Relaxed surfaces of Mn2Al3Ge (C2)

Miller indices refer to the conventional cell with roughly a = 4.7 Å, b = 8.1 Å, c = 4.9 Å, beta = 118.7°. A slab's termination, or an adsorbate's site, needn't be the most stable one. Unless it was free, the lattice is the bulk crystal's, which may come from another functional.

A (001) slab (18 Al, 6 Ge and 12 Mn atoms), relaxed in r2SCAN with the first 12 atoms held:
36
Lattice="4.7728 0 0 0 8.0838 0 0 0 25.3306" pbc="T T F"
Al 0.6 0.46 11.56
Mn 2.987 1.826 11.56
Al 0.6 3.197 11.56
Al 2.987 4.502 11.56
Mn 0.6 5.868 11.56
Al 2.987 7.239 11.56
Mn 3.982 0.191 13.77
Ge 1.596 1.571 13.77
Al 3.982 2.877 13.77
Mn 1.596 4.233 13.77
Ge 3.982 5.612 13.77
Al 1.596 6.919 13.77
Al 3.354 0.429 7.04
Al 3.356 3.136 7.003
Al 0.968 4.471 7.04
Al 0.97 7.178 7.003
Mn 0.946 1.782 7.227
Mn 3.332 5.824 7.227
Mn 1.993 0.175 9.342
Al 1.998 2.882 9.34
Mn 4.379 4.217 9.342
Al 4.385 6.924 9.34
Ge 4.317 1.538 9.355
Ge 1.93 5.58 9.355
Al 2.615 0.456 16.019
Mn 0.195 1.795 15.95
Al 2.597 3.167 15.971
Al 0.229 4.498 16.019
Mn 2.582 5.837 15.95
Al 0.21 7.209 15.971
Mn 1.205 0.092 18.223
Al 1.211 2.802 18.185
Mn 3.591 4.134 18.223
Al 3.597 6.844 18.185
Ge 3.654 1.427 18.353
Ge 1.267 5.469 18.353

A (10-1) slab (18 Al, 6 Ge and 12 Mn atoms), relaxed in r2SCAN:
36
Lattice="4.848 0 0 0 8.0838 0 0 0 25.1592" pbc="T T F"
Al 2.477 0.855 7.035
Ge 4.781 2.359 6.969
Al 0 5.09 6.956
Al 2.412 3.637 7.077
Mn 0.028 7.788 7.096
Mn 2.395 6.269 7.163
Al 0.944 1.188 9.249
Mn 3.35 2.25 9.317
Mn 0.969 3.848 9.294
Al 3.43 4.927 9.274
Ge 0.924 6.511 9.337
Al 3.346 7.667 9.328
Al 4.372 0.863 11.487
Ge 1.949 2.488 11.476
Al 4.376 3.606 11.474
Al 1.961 5.226 11.482
Mn 4.373 6.273 11.524
Mn 1.938 7.917 11.512
Mn 0.527 2.231 13.638
Al 2.939 1.184 13.68
Mn 2.962 3.875 13.65
Al 0.528 4.905 13.675
Ge 2.951 6.53 13.686
Al 0.524 7.648 13.688
Ge 3.976 2.468 15.825
Al 1.553 3.625 15.834
Mn 1.549 6.292 15.845
Al 1.47 0.885 15.888
Al 3.955 5.23 15.913
Mn 3.931 7.89 15.868
Mn 2.504 2.227 18
Mn 0.023 3.747 18.066
Al 2.422 4.898 18.128
Al 2.488 7.679 18.086
Al 0.051 1.048 18.207
Ge 0.119 6.402 18.193
